Relaxed point defects in Cu8Si (Cmcm)

Each is one defect in a periodic cell, named by the atoms that it adds and removes. Nearby atoms may have rearranged, and its site needn't be the most stable one. Unless it was free, the lattice is the bulk crystal's, which may come from another functional.

One Cu vacancy (Cu95Si12), relaxed in r2SCAN:
107
Lattice="-7.5983 0 -8.2733 -11.3974 6.5789 0 11.3974 6.5789 0" pbc="T T T"
Cu -7.6 1.456 -7.24
Cu -5.049 1.451 -7.24
Cu -8.861 3.641 -7.237
Cu -6.341 3.645 -7.238
Cu -1.245 3.641 -7.242
Si -11.402 3.665 -7.24
Si -3.801 3.666 -7.238
Cu -12.677 5.826 -7.241
Cu -10.132 5.836 -7.238
Cu -2.536 5.844 -7.24
Cu 2.529 5.841 -7.237
Cu -15.208 5.855 -7.238
Cu -7.595 5.867 -7.239
Cu -5.068 5.861 -7.239
Cu -0.004 5.867 -7.24
Cu -13.949 8.043 -7.238
Cu -11.402 8.027 -7.238
Cu -8.846 8.035 -7.236
Cu 1.241 8.043 -7.238
Cu -6.349 8.083 -7.241
Cu -3.834 8.087 -7.24
Cu -1.262 8.054 -7.242
Cu -10.125 10.214 -7.237
Si -7.594 10.24 -7.239
Cu -2.616 10.228 -7.242
Cu -6.324 12.382 -7.239
Cu -3.8 0.705 -5.172
Si -7.591 2.912 -5.172
Cu -5.054 2.931 -5.173
Cu -2.542 2.937 -5.174
Si 0 2.913 -5.172
Cu -11.399 5.122 -5.171
Cu -8.841 5.119 -5.169
Cu -6.348 5.117 -5.171
Cu -3.801 5.125 -5.173
Cu -1.246 5.119 -5.171
Cu 1.25 5.114 -5.172
Cu 3.809 5.115 -5.174
Cu -12.664 7.317 -5.168
Cu -10.126 7.319 -5.167
Cu -7.59 7.301 -5.174
Cu -5.068 7.333 -5.176
Cu -2.537 7.324 -5.178
Cu -0.004 7.296 -5.175
Cu 2.531 7.319 -5.17
Cu 5.071 7.303 -5.18
Cu -8.847 9.514 -5.161
Cu -6.316 9.532 -5.217
Si -3.812 9.505 -5.187
Cu -1.263 9.522 -5.182
Cu 1.258 9.518 -5.165
Cu -5.038 11.675 -5.197
Cu -2.559 11.691 -5.177
Cu -5.047 1.459 -3.1
Cu -2.554 1.459 -3.104
Cu -8.857 3.641 -3.091
Cu -6.339 3.635 -3.104
Cu -1.257 3.639 -3.103
Cu 1.256 3.643 -3.101
Si -3.801 3.665 -3.107
Cu -12.665 5.832 -3.102
Cu -10.127 5.835 -3.098
Cu -5.071 5.841 -3.104
Cu -2.531 5.839 -3.104
Cu 2.536 5.843 -3.102
Cu 5.07 5.837 -3.105
Cu -7.596 5.863 -3.104
Cu 0.004 5.868 -3.103
Cu -11.394 8.033 -3.096
Cu -8.843 8.038 -3.098
Cu -6.353 8.043 -3.104
Cu -3.794 8.038 -3.103
Cu -1.248 8.041 -3.109
Cu 1.245 8.048 -3.099
Cu 3.805 8.037 -3.108
Si -7.6 10.241 -3.1
Cu -5.066 10.217 -3.113
Cu -2.543 10.213 -3.103
Si 0 10.241 -3.1
Cu -3.797 12.439 -3.101
Cu -1.269 0.738 -1.034
Cu -5.06 2.941 -1.03
Cu -2.542 2.937 -1.036
Si 0.006 2.912 -1.031
Cu 2.539 2.935 -1.031
Cu -8.836 5.097 -1.007
Cu -6.359 5.112 -1.03
Cu -3.8 5.122 -1.037
Cu -1.243 5.12 -1.034
Cu 1.251 5.119 -1.035
Cu 3.798 5.125 -1.033
Cu 6.352 5.116 -1.036
Cu -10.125 7.303 -1.027
Cu -7.598 7.285 -1.03
Cu -5.064 7.319 -1.036
Cu -2.526 7.319 -1.033
Cu 0.008 7.302 -1.031
Cu 2.53 7.333 -1.03
Cu 5.06 7.323 -1.031
Cu 7.595 7.294 -1.032
Cu -6.345 9.514 -1.034
Si -3.799 9.493 -1.036
Cu -1.246 9.513 -1.039
Cu 1.288 9.535 -0.988
Si 3.788 9.502 -1.019
Cu -2.548 11.69 -1.03
Cu 0.01 11.694 -1.027

One Si vacancy (Cu96Si11), relaxed in r2SCAN:
107
Lattice="-7.5983 0 -8.2733 -11.3974 6.5789 0 11.3974 6.5789 0" pbc="T T T"
Cu -7.598 1.452 -7.239
Cu -5.048 1.463 -7.235
Cu -8.854 3.647 -7.241
Cu -6.342 3.647 -7.237
Cu -1.274 3.633 -7.236
Si -11.402 3.662 -7.239
Si -3.795 3.662 -7.239
Cu -12.67 5.838 -7.242
Cu -10.137 5.834 -7.245
Cu -5.06 5.834 -7.233
Cu -2.526 5.838 -7.236
Cu 2.55 5.82 -7.24
Cu -15.214 5.852 -7.24
Cu -7.598 5.884 -7.239
Cu 0.018 5.852 -7.238
Cu -13.956 8.03 -7.239
Cu -11.39 8.042 -7.237
Cu -3.807 8.042 -7.241
Cu -1.24 8.03 -7.24
Cu 1.249 8.042 -7.243
Cu -8.838 8.063 -7.241
Cu -6.359 8.063 -7.237
Cu -10.13 10.222 -7.237
Cu -5.067 10.222 -7.241
Cu -2.525 10.212 -7.243
Cu -6.349 12.399 -7.238
Cu -3.801 0.707 -5.17
Si -7.595 2.911 -5.171
Cu -5.061 2.933 -5.173
Cu -2.543 2.935 -5.167
Si 0.017 2.923 -5.173
Cu -11.397 5.122 -5.176
Cu -8.844 5.122 -5.178
Cu -6.356 5.123 -5.167
Cu -3.8 5.123 -5.167
Cu -1.237 5.115 -5.171
Cu 1.277 5.105 -5.18
Cu 3.799 5.117 -5.176
Cu -12.659 7.323 -5.175
Cu -10.12 7.325 -5.18
Cu -7.599 7.319 -5.18
Cu -5.074 7.326 -5.174
Cu -2.538 7.324 -5.174
Cu 0.002 7.287 -5.175
Cu 2.534 7.309 -5.177
Cu 5.063 7.31 -5.172
Cu -8.855 9.518 -5.174
Cu -6.344 9.517 -5.173
Si -3.818 9.501 -5.182
Cu -1.256 9.514 -5.166
Cu 1.264 9.512 -5.176
Cu -5.073 11.682 -5.181
Cu -2.563 11.692 -5.181
Cu -5.046 1.456 -3.104
Cu -2.552 1.456 -3.101
Cu -8.852 3.644 -3.115
Cu -6.337 3.642 -3.101
Cu -1.261 3.642 -3.104
Cu 1.254 3.644 -3.09
Si -3.799 3.665 -3.103
Cu -12.666 5.839 -3.113
Cu -10.132 5.842 -3.113
Cu -5.068 5.843 -3.102
Cu -2.53 5.843 -3.103
Cu 2.533 5.842 -3.092
Cu 5.067 5.839 -3.092
Cu -7.604 5.866 -3.102
Cu 0.006 5.866 -3.103
Cu -11.395 8.04 -3.107
Cu -8.843 8.039 -3.094
Cu -6.352 8.041 -3.096
Cu -3.799 8.047 -3.103
Cu -1.247 8.041 -3.109
Cu 1.245 8.039 -3.111
Cu 3.796 8.04 -3.098
Si -7.603 10.249 -3.113
Cu -5.057 10.223 -3.091
Cu -2.542 10.223 -3.114
Si 0.005 10.249 -3.092
Cu -3.799 12.435 -3.103
Cu -1.264 0.731 -1.033
Cu -5.055 2.935 -1.038
Cu -2.537 2.933 -1.032
Si -0.003 2.911 -1.034
Cu 2.536 2.933 -1.029
Cu -8.875 5.105 -1.025
Cu -6.361 5.115 -1.034
Cu -3.798 5.123 -1.038
Cu -1.242 5.123 -1.038
Cu 1.245 5.122 -1.027
Cu 3.799 5.122 -1.029
Cu 6.362 5.113 -1.024
Cu -10.132 7.309 -1.028
Cu -7.6 7.287 -1.03
Cu -5.06 7.324 -1.031
Cu -2.524 7.326 -1.031
Cu 0.001 7.319 -1.025
Cu 2.522 7.325 -1.025
Cu 5.061 7.323 -1.03
Cu 7.6 7.286 -1.035
Cu -6.342 9.514 -1.039
Si -3.78 9.501 -1.023
Cu -1.255 9.517 -1.032
Cu 1.257 9.518 -1.031
Si 3.783 9.502 -1.032
Cu -2.525 11.682 -1.024
Cu 0 11.696 -1.029
